Relaxed structures: Si0.25Ge0.75/Ge on Si(001)

Each layer is strained to the substrate's lattice, and an alloy is one quasirandom cell.

A superlattice of the two layers (Ge86Si10), relaxed in r2SCAN:
96
Lattice="7.682 0 0 0 7.682 0 0 0 34.5471" pbc="T T T"
Ge 7.674 0.005 0.727
Ge 3.847 3.843 0.714
Ge 7.677 3.836 0.708
Ge 3.85 7.68 0.72
Ge 1.917 3.831 2.149
Ge 1.924 0.011 2.16
Ge 5.766 3.862 2.171
Ge 5.759 7.662 2.195
Ge 1.94 1.926 3.625
Ge 5.743 1.933 3.622
Si 5.768 5.75 3.591
Ge 1.913 5.758 3.58
Si 3.844 1.952 5.033
Ge 3.863 5.727 4.993
Ge 7.659 5.756 5.023
Ge 7.679 1.925 5.07
Ge 3.85 0.014 6.395
Si 3.824 3.826 6.421
Si 7.673 7.665 6.43
Si 0.016 3.857 6.451
Si 1.927 3.849 7.794
Ge 5.753 3.87 7.822
Ge 5.779 7.649 7.847
Ge 1.902 7.674 7.816
Ge 5.764 1.925 9.247
Ge 1.917 1.953 9.223
Ge 1.948 5.729 9.244
Si 5.737 5.753 9.268
Si 3.862 5.755 10.649
Ge 0.001 1.931 10.686
Ge 3.84 1.925 10.678
Ge 7.661 5.75 10.659
Ge 7.674 3.845 12.133
Ge 3.851 3.877 12.091
Ge 3.844 7.644 12.079
Ge 7.68 7.677 12.112
Ge 1.933 3.848 13.547
Ge 1.931 7.675 13.541
Ge 5.75 3.868 13.578
Ge 5.751 7.656 13.561
Ge 1.958 1.919 14.994
Ge 5.726 1.917 15.001
Ge 1.921 5.763 14.993
Si 5.759 5.766 14.986
Ge 0.002 1.919 16.413
Si 3.84 1.918 16.429
Ge 3.87 5.763 16.408
Ge 7.651 5.764 16.407
Ge 3.845 0.023 17.842
Ge 3.846 3.818 17.841
Ge 7.677 3.843 17.86
Ge 7.678 7.681 17.864
Ge 5.756 0.007 19.309
Ge 1.925 3.843 19.298
Ge 5.757 3.835 19.308
Ge 1.926 7.681 19.3
Ge 1.921 1.921 20.75
Ge 5.761 1.921 20.763
Ge 1.926 5.762 20.752
Ge 5.756 5.762 20.751
Ge 0.003 1.921 22.206
Ge 3.838 1.921 22.207
Ge 0 5.762 22.198
Ge 3.841 5.762 22.208
Ge 3.84 0.001 23.658
Ge 0.001 3.843 23.654
Ge 3.84 3.841 23.658
Ge 0.001 7.68 23.654
Ge 1.92 -0.001 25.108
Ge 5.762 0 25.107
Ge 1.92 3.842 25.107
Ge 5.762 3.841 25.107
Ge 1.92 1.921 26.558
Ge 5.762 1.921 26.558
Ge 1.92 5.762 26.558
Ge 5.762 5.762 26.559
Ge 0 1.921 28.009
Ge 3.841 1.922 28.008
Ge 0.001 5.761 28.01
Ge 3.84 5.761 28.009
Ge 0.001 0.001 29.459
Ge 3.84 0 29.458
Ge 0.002 3.841 29.461
Ge 3.84 3.842 29.461
Ge 1.921 0.002 30.912
Ge 1.92 3.84 30.916
Ge 5.762 3.843 30.909
Ge 5.761 7.681 30.907
Ge 1.922 1.918 32.371
Ge 5.76 1.919 32.354
Ge 1.919 5.764 32.363
Ge 5.764 5.763 32.361
Ge 3.85 1.92 33.817
Ge 7.673 1.916 33.81
Ge 0 5.766 33.818
Ge 3.842 5.763 33.809
